Relaxed structures from a DFT study of interstitial Zn at the As core of the 30° Shockley partial in GaAs (F-43m)

They can include metastable forms and reference structures, such as a clean host or a free molecule. Learned potentials proposed many of the starting structures, and made any amorphous part.

The defect in the dipole's cell (As288Ga288Zn, charge +2), relaxed in r2SCAN:
577
Lattice="21.4436 -19.6645 0.9696 20.3312 19.6645 -0.8532 0 0 16.0337" pbc="T T T"
As 12.496 9.441 -0.357
Ga 28.726 10.217 -0.286
As 17.216 6.127 -0.161
As 24.156 6.12 -0.151
Ga 26.464 6.933 -0.205
Ga 12.528 6.991 -0.237
As 19.498 9.398 -0.16
As 26.429 9.384 -0.209
Ga 14.846 10.233 -0.217
Ga 21.818 10.209 -0.157
As 14.859 12.687 -0.203
Ga 24.12 13.474 -0.15
As 21.918 2.85 -0.071
Ga 17.287 3.673 -0.117
Ga 24.225 3.669 -0.098
Ga 19.545 6.949 -0.147
As 21.81 12.662 -0.122
Ga 17.196 13.495 -0.129
As 24.137 15.929 -0.075
Ga 22.031 0.398 0.046
As 17.254 15.947 -0.046
Ga 19.585 16.779 -0.019
Ga 15.237 0.392 0.061
Ga 26.858 -2.853 0.236
As 12.994 -0.483 0.182
Ga 12.995 -2.953 0.302
As 29.29 -6.923 0.4
As 31.643 -3.579 0.394
Ga 10.73 -6.318 0.472
Ga 31.619 -6.055 0.497
As 10.757 -3.904 0.482
As 8.393 -7.013 0.597
Ga 6.099 -2.91 0.722
Ga 34.001 -2.802 0.862
As 6.138 -0.432 0.861
Ga 3.898 0.438 0.965
As 41.225 -0.423 1.099
Ga 38.935 0.413 1.16
As 4.212 2.884 1.204
As 34.163 -0.363 1.278
Ga 6.566 3.681 1.278
As 6.618 6.142 1.365
Ga 34.489 3.746 1.505
As 34.526 6.188 1.536
Ga 8.918 6.981 1.65
Ga 11.331 10.278 1.633
As 11.434 2.793 1.697
As 32.191 2.994 1.674
As 13.707 6.125 1.75
Ga 29.911 6.991 1.671
As 29.893 9.431 1.694
As 9.578 -0.631 1.776
Ga 13.747 3.668 1.811
Ga 27.683 3.676 1.85
As 27.625 6.132 1.79
Ga 16.036 6.963 1.821
As 16.01 9.411 1.793
As 22.967 9.388 1.844
Ga 18.341 10.222 1.843
Ga 25.278 10.198 1.804
As 25.265 12.649 1.835
As 18.441 2.854 1.916
As 25.385 2.855 1.911
Ga 20.757 3.67 1.922
As 20.689 6.122 1.867
Ga 23.004 6.936 1.854
As 18.345 12.674 1.877
Ga 20.667 13.489 1.894
As 23.22 -0.419 2.049
As 30.042 -0.406 1.954
Ga 25.522 0.403 2.009
As 20.711 15.944 1.977
Ga 23.026 16.772 1.958
As 16.287 -0.421 2.125
Ga 11.762 0.37 2.097
Ga 18.586 0.403 2.074
As 18.729 -16.789 2.209
Ga 21.037 -15.956 2.176
As 21.043 -3.685 2.192
Ga 16.414 -2.877 2.223
Ga 23.354 -2.869 2.192
As 21.1 -13.502 2.252
Ga 16.496 -12.671 2.313
Ga 23.414 -12.678 2.262
As 16.5 -10.221 2.337
As 23.442 -10.224 2.289
Ga 18.806 -9.406 2.292
Ga 25.76 -9.403 2.334
As 18.787 -6.954 2.276
As 25.762 -6.951 2.305
Ga 21.097 -6.137 2.258
As 14.123 -3.716 2.321
As 28.05 -3.673 2.283
Ga 30.371 -2.816 2.32
Ga 14.158 -6.172 2.358
Ga 28.084 -6.124 2.377
Ga 9.555 -3.025 2.415
Ga 32.17 0.655 2.377
As 30.448 -10.231 2.481
Ga 11.877 -9.448 2.468
As 11.863 -7.004 2.498
As 32.794 -6.92 2.537
Ga 7.236 -6.21 2.616
As 7.25 -3.763 2.671
Ga 35.139 -6.139 2.761
As 35.192 -3.686 2.843
Ga 7.487 0.406 2.75
Ga 37.549 -2.885 2.938
As 2.832 -0.426 2.974
Ga 0.547 0.42 3.035
As 37.791 -0.434 3.146
Ga 35.508 0.368 3.243
As 7.787 2.823 3.261
As 35.616 2.856 3.46
Ga 10.151 3.578 3.61
As 10.171 6.069 3.6
Ga 33.379 6.986 3.561
Ga 31.086 3.845 3.689
As 31.051 6.259 3.68
Ga 12.496 6.951 3.713
As 12.499 9.418 3.653
Ga 28.74 10.217 3.719
As 28.843 2.86 3.842
As 17.199 6.127 3.832
Ga 26.471 6.944 3.8
As 19.497 9.396 3.847
As 26.435 9.395 3.798
Ga 14.834 10.235 3.784
As 14.85 12.692 3.808
As 14.93 2.851 3.851
As 21.921 2.852 3.935
Ga 17.261 3.673 3.896
Ga 24.226 3.67 3.909
As 24.164 6.123 3.855
Ga 19.525 6.943 3.862
Ga 21.817 10.211 3.852
As 21.82 12.667 3.885
Ga 17.186 13.495 3.884
Ga 24.134 13.483 3.857
As 24.181 15.943 3.93
Ga 22.066 0.402 4.044
Ga 28.914 0.381 3.98
As 17.236 15.948 3.974
Ga 19.564 16.776 3.995
As 19.771 -0.419 4.068
As 26.628 -0.42 4.057
Ga 15.06 0.403 4.094
As 22.18 -16.783 4.173
Ga 17.576 -15.964 4.231
Ga 24.503 -15.951 4.185
As 17.58 -3.693 4.223
As 24.529 -3.689 4.22
Ga 19.881 -2.871 4.188
As 12.737 -0.444 4.212
As 17.637 -13.505 4.299
As 24.576 -13.496 4.267
Ga 19.943 -12.682 4.264
Ga 26.898 -12.673 4.336
As 19.961 -10.226 4.293
As 26.943 -10.215 4.349
Ga 22.272 -9.407 4.29
As 15.329 -6.969 4.347
As 22.261 -6.954 4.271
Ga 17.63 -6.146 4.283
Ga 24.579 -6.139 4.294
Ga 12.941 -2.898 4.309
Ga 26.846 -2.862 4.252
As 13.05 -10.244 4.439
Ga 15.348 -9.418 4.354
As 29.295 -6.922 4.406
As 31.66 -3.576 4.399
Ga 29.269 -9.389 4.464
Ga 10.672 -6.153 4.49
Ga 31.626 -6.053 4.502
As 10.638 -3.67 4.505
As 8.385 -6.998 4.604
Ga 6.168 -2.911 4.722
As 6.411 -0.444 4.817
Ga 34.042 -2.839 4.854
Ga 4.085 0.413 4.936
Ga 32.257 0.65 4.86
As 41.152 -0.424 5.127
Ga 38.865 0.416 5.202
As 4.241 2.872 5.201
As 34.381 -0.429 5.274
Ga 6.58 3.679 5.256
As 6.637 6.141 5.362
Ga 34.511 3.751 5.485
As 34.535 6.191 5.544
Ga 8.966 6.948 5.548
As 32.229 2.974 5.638
Ga 11.324 10.275 5.622
As 11.383 2.781 5.703
As 13.682 6.116 5.735
Ga 29.906 7.001 5.71
As 29.891 9.438 5.715
Ga 13.719 3.652 5.813
Ga 27.674 3.681 5.828
As 27.62 6.136 5.799
Ga 16.017 6.946 5.815
As 16.004 9.401 5.792
Ga 18.335 10.215 5.846
Ga 25.275 10.193 5.813
As 25.259 12.643 5.849
As 30.244 -0.348 5.949
As 18.442 2.857 5.916
As 25.378 2.854 5.919
Ga 20.756 3.671 5.927
As 20.689 6.123 5.869
Ga 23.003 6.934 5.858
As 22.965 9.385 5.851
As 18.347 12.668 5.879
Ga 20.669 13.488 5.897
Ga 18.598 0.406 6.043
Ga 25.484 0.402 6.048
As 20.718 15.943 5.974
Ga 23.033 16.777 5.95
As 16.305 -0.423 6.065
As 23.194 -0.423 6.076
As 18.714 -16.786 6.221
Ga 21.026 -15.954 6.186
As 21.04 -3.687 6.207
Ga 16.412 -2.879 6.214
Ga 23.35 -2.871 6.205
As 21.096 -13.5 6.26
Ga 16.502 -12.668 6.32
Ga 23.41 -12.671 6.268
As 23.443 -10.218 6.296
Ga 18.808 -9.405 6.304
Ga 25.763 -9.396 6.339
As 18.786 -6.953 6.291
As 25.77 -6.941 6.312
Ga 21.095 -6.139 6.27
As 14.121 -3.714 6.293
As 28.074 -3.653 6.287
Ga 30.399 -2.778 6.317
Ga 11.619 0.376 6.277
As 16.502 -10.219 6.351
Ga 11.877 -9.451 6.443
As 11.866 -7.008 6.439
Ga 14.161 -6.169 6.351
Ga 28.096 -6.111 6.38
As 30.448 -10.247 6.486
As 32.79 -6.921 6.545
Ga 7.23 -6.222 6.633
Ga 9.522 -3.018 6.626
As 7.225 -3.779 6.715
Ga 35.133 -6.136 6.778
As 35.177 -3.682 6.879
As 2.868 -0.419 6.911
Ga 7.346 0.425 6.943
Ga 37.529 -2.873 6.958
Ga 0.578 0.42 6.99
As 37.708 -0.416 7.202
As 9.512 -0.62 7.255
Ga 35.412 0.446 7.334
As 7.747 2.85 7.279
As 35.6 2.902 7.481
Ga 10.127 3.598 7.605
As 10.162 6.08 7.582
Ga 33.373 6.99 7.568
As 12.499 9.422 7.65
Ga 31.088 3.726 7.675
As 31.071 6.178 7.677
Ga 12.49 6.957 7.693
Ga 28.726 10.218 7.73
As 14.951 2.85 7.844
As 28.815 2.884 7.839
As 17.205 6.134 7.829
Ga 26.463 6.933 7.811
As 26.429 9.384 7.807
Ga 14.838 10.231 7.78
As 14.859 12.685 7.811
Ga 29.001 0.441 7.913
As 21.917 2.85 7.944
Ga 17.268 3.684 7.897
Ga 24.224 3.669 7.919
As 24.156 6.12 7.864
Ga 19.529 6.946 7.864
As 19.496 9.397 7.853
Ga 21.815 10.208 7.859
As 21.809 12.661 7.894
Ga 17.194 13.495 7.885
Ga 24.119 13.473 7.866
As 24.136 15.928 7.941
As 26.7 -0.408 8.033
As 17.254 15.947 7.971
Ga 19.585 16.779 7.997
As 19.726 -0.417 8.082
Ga 15.216 0.408 8.072
Ga 22.029 0.398 8.063
As 22.186 -16.784 8.171
Ga 17.578 -15.959 8.247
Ga 24.508 -15.954 8.177
As 17.562 -3.688 8.231
As 24.54 -3.681 8.226
Ga 19.866 -2.869 8.197
As 12.97 -0.461 8.162
As 17.637 -13.502 8.311
As 24.575 -13.499 8.265
Ga 19.944 -12.681 8.274
Ga 26.897 -12.681 8.317
As 19.965 -10.226 8.302
Ga 22.276 -9.405 8.298
As 22.268 -6.952 8.279
Ga 17.618 -6.143 8.292
Ga 24.585 -6.134 8.3
Ga 12.986 -2.927 8.31
Ga 26.858 -2.854 8.252
As 13.029 -10.224 8.448
As 26.941 -10.221 8.353
Ga 15.336 -9.415 8.363
Ga 29.264 -9.389 8.449
As 15.312 -6.961 8.357
As 29.29 -6.922 8.415
As 31.643 -3.578 8.41
Ga 10.73 -6.314 8.488
Ga 31.62 -6.053 8.507
As 10.757 -3.902 8.495
As 8.393 -7.012 8.613
Ga 6.098 -2.911 8.734
Ga 34.001 -2.801 8.877
As 6.132 -0.434 8.868
Ga 3.894 0.438 8.98
As 41.225 -0.423 9.115
Ga 38.935 0.413 9.177
As 4.204 2.883 9.216
As 34.163 -0.363 9.295
Ga 6.554 3.683 9.258
As 6.603 6.143 9.379
Ga 8.906 6.994 9.447
Ga 34.49 3.746 9.523
As 34.527 6.188 9.553
Ga 11.329 10.28 9.615
As 11.433 2.804 9.663
As 32.191 2.994 9.692
As 13.709 6.127 9.709
Ga 29.912 6.992 9.688
As 29.893 9.432 9.711
As 9.576 -0.63 9.78
Ga 13.746 3.671 9.8
As 27.625 6.132 9.807
Ga 16.038 6.964 9.811
As 16.01 9.412 9.797
Ga 25.278 10.198 9.82
As 18.441 2.854 9.921
As 25.385 2.854 9.926
Ga 20.757 3.67 9.936
Ga 27.683 3.676 9.866
As 20.689 6.122 9.875
Ga 23.004 6.936 9.869
As 22.967 9.388 9.859
Ga 18.341 10.222 9.853
As 25.265 12.65 9.851
As 18.345 12.674 9.891
Ga 20.667 13.489 9.909
As 30.042 -0.406 9.972
Ga 25.522 0.403 10.026
As 20.711 15.944 9.994
Ga 23.026 16.771 9.974
As 16.281 -0.42 10.13
As 23.221 -0.42 10.065
Ga 11.754 0.386 10.086
Ga 18.582 0.404 10.087
As 18.729 -16.789 10.226
Ga 21.037 -15.957 10.192
As 21.043 -3.685 10.208
Ga 16.412 -2.876 10.237
Ga 23.355 -2.869 10.209
As 21.1 -13.502 10.268
Ga 16.497 -12.671 10.329
Ga 23.413 -12.679 10.275
As 23.442 -10.225 10.305
Ga 18.807 -9.407 10.308
Ga 25.759 -9.403 10.343
As 18.788 -6.954 10.292
As 25.761 -6.95 10.321
Ga 21.098 -6.138 10.274
As 14.117 -3.704 10.329
As 28.05 -3.673 10.3
Ga 30.371 -2.816 10.336
As 16.501 -10.221 10.353
Ga 14.155 -6.163 10.374
Ga 28.083 -6.124 10.391
Ga 9.554 -3.022 10.425
Ga 32.171 0.655 10.394
As 30.442 -10.221 10.495
Ga 11.877 -9.448 10.484
As 11.863 -7.003 10.513
As 32.794 -6.918 10.549
Ga 7.236 -6.209 10.631
As 7.25 -3.761 10.685
Ga 35.14 -6.137 10.771
Ga 7.484 0.388 10.754
As 35.192 -3.685 10.859
Ga 37.55 -2.885 10.954
As 2.83 -0.427 10.99
Ga 0.546 0.42 11.052
As 37.791 -0.434 11.163
Ga 35.508 0.368 11.26
As 7.746 2.815 11.263
As 35.617 2.855 11.477
Ga 10.099 3.543 11.53
As 10.147 6.092 11.578
Ga 12.542 7.006 11.644
Ga 33.38 6.986 11.578
Ga 31.086 3.845 11.706
As 31.051 6.259 11.696
As 12.497 9.453 11.664
Ga 28.74 10.218 11.735
As 14.946 2.843 11.833
As 17.209 6.12 11.824
Ga 26.471 6.945 11.816
As 26.435 9.396 11.814
Ga 14.846 10.243 11.783
As 14.852 12.697 11.823
As 21.922 2.852 11.95
As 28.843 2.86 11.858
Ga 17.28 3.664 11.911
Ga 24.227 3.67 11.925
As 24.165 6.123 11.871
Ga 19.54 6.946 11.874
As 19.498 9.397 11.86
Ga 21.82 10.212 11.867
As 21.821 12.667 11.901
Ga 17.189 13.497 11.898
Ga 24.135 13.483 11.873
As 24.181 15.943 11.946
Ga 28.914 0.381 11.997
As 17.237 15.949 11.991
Ga 19.565 16.777 12.012
As 19.771 -0.42 12.08
As 26.628 -0.42 12.074
Ga 15.073 0.394 12.108
Ga 22.066 0.402 12.06
As 22.179 -16.783 12.19
Ga 17.577 -15.964 12.248
Ga 24.502 -15.951 12.199
As 17.58 -3.693 12.236
As 24.529 -3.689 12.236
Ga 19.881 -2.873 12.203
As 12.737 -0.435 12.212
As 17.637 -13.506 12.316
As 24.57 -13.496 12.284
Ga 19.944 -12.682 12.281
Ga 26.887 -12.666 12.341
As 19.961 -10.227 12.31
Ga 22.273 -9.407 12.306
As 22.261 -6.954 12.288
Ga 17.631 -6.147 12.298
Ga 24.579 -6.139 12.31
Ga 12.94 -2.9 12.327
Ga 26.846 -2.862 12.269
As 26.936 -10.212 12.365
Ga 15.348 -9.417 12.369
As 15.328 -6.967 12.36
As 29.293 -6.919 12.423
As 31.659 -3.577 12.415
As 13.05 -10.243 12.456
Ga 29.259 -9.384 12.472
Ga 10.673 -6.155 12.505
Ga 31.625 -6.054 12.514
As 10.637 -3.669 12.516
As 8.385 -6.997 12.621
Ga 6.168 -2.914 12.737
As 6.411 -0.446 12.83
Ga 34.042 -2.84 12.87
Ga 32.257 0.65 12.877
Ga 4.082 0.41 12.953
As 41.153 -0.424 13.145
Ga 38.865 0.416 13.219
As 4.235 2.87 13.219
As 34.381 -0.43 13.291
Ga 6.572 3.673 13.272
As 6.608 6.134 13.378
Ga 34.511 3.751 13.501
Zn 11.372 5.262 13.645
As 34.535 6.191 13.561
Ga 8.9 6.989 13.561
Ga 11.325 10.283 13.645
As 11.367 2.742 13.689
As 32.229 2.974 13.655
Ga 29.906 7.001 13.726
As 29.891 9.438 13.731
Ga 13.811 3.596 13.835
Ga 27.674 3.681 13.845
As 13.729 6.136 13.762
As 27.62 6.136 13.815
Ga 16.155 6.989 13.834
As 16.005 9.424 13.81
Ga 25.277 10.194 13.83
As 18.45 2.852 13.933
As 25.378 2.855 13.936
Ga 20.765 3.67 13.944
As 20.692 6.122 13.886
Ga 23.007 6.935 13.875
As 22.966 9.386 13.868
Ga 18.351 10.221 13.864
As 25.26 12.645 13.866
As 18.348 12.672 13.897
Ga 20.672 13.489 13.914
As 30.244 -0.349 13.965
As 20.719 15.944 13.991
Ga 23.034 16.777 13.968
As 16.312 -0.429 14.08
As 23.194 -0.423 14.092
Ga 18.606 0.4 14.06
Ga 25.484 0.402 14.064
As 18.715 -16.786 14.238
Ga 21.028 -15.954 14.205
As 21.04 -3.687 14.223
Ga 16.416 -2.886 14.23
Ga 23.35 -2.872 14.221
As 21.096 -13.499 14.279
Ga 16.502 -12.668 14.336
Ga 23.409 -12.671 14.288
As 23.442 -10.217 14.314
Ga 18.808 -9.406 14.32
As 18.786 -6.953 14.307
As 25.77 -6.941 14.33
Ga 21.095 -6.139 14.287
As 14.123 -3.717 14.308
As 28.073 -3.653 14.305
Ga 30.399 -2.779 14.335
Ga 11.644 0.253 14.324
As 16.502 -10.219 14.366
Ga 25.76 -9.394 14.358
Ga 14.162 -6.174 14.366
Ga 28.095 -6.11 14.4
As 30.445 -10.222 14.505
Ga 11.877 -9.451 14.459
As 11.866 -7.008 14.456
As 32.79 -6.917 14.564
Ga 9.527 -3.031 14.64
Ga 7.231 -6.221 14.651
As 7.225 -3.776 14.733
Ga 35.135 -6.136 14.796
As 35.177 -3.682 14.896
As 2.87 -0.419 14.93
Ga 37.53 -2.873 14.975
Ga 0.579 0.421 15.008
Ga 7.334 0.42 14.958
As 37.707 -0.416 15.219
As 9.504 -0.625 15.287
As 7.728 2.844 15.301
Ga 35.411 0.445 15.351
As 35.6 2.901 15.498
Ga 33.372 6.99 15.584
Ga 10.104 3.521 15.698
Ga 31.087 3.726 15.692
As 10.124 6.081 15.658
As 31.071 6.178 15.694
Ga 29.001 0.441 15.929
As 14.966 2.839 15.896
As 28.815 2.884 15.856
As 26.7 -0.408 16.05
As 19.728 -0.418 16.102
As 22.189 -16.784 16.19
Ga 24.511 -15.953 16.202
As 17.563 -3.689 16.249
As 24.539 -3.681 16.243
Ga 19.868 -2.871 16.214
Ga 17.577 -15.959 16.264
As 17.636 -13.502 16.328
As 24.576 -13.498 16.286
Ga 19.943 -12.681 16.293
As 19.964 -10.225 16.319
Ga 22.276 -9.404 16.317
As 22.268 -6.951 16.297
Ga 17.618 -6.144 16.309
Ga 24.585 -6.133 16.319
Ga 26.896 -12.677 16.353
As 26.939 -10.22 16.373
Ga 15.336 -9.417 16.379
As 15.313 -6.963 16.373
As 13.028 -10.224 16.465
Ga 29.26 -9.389 16.485
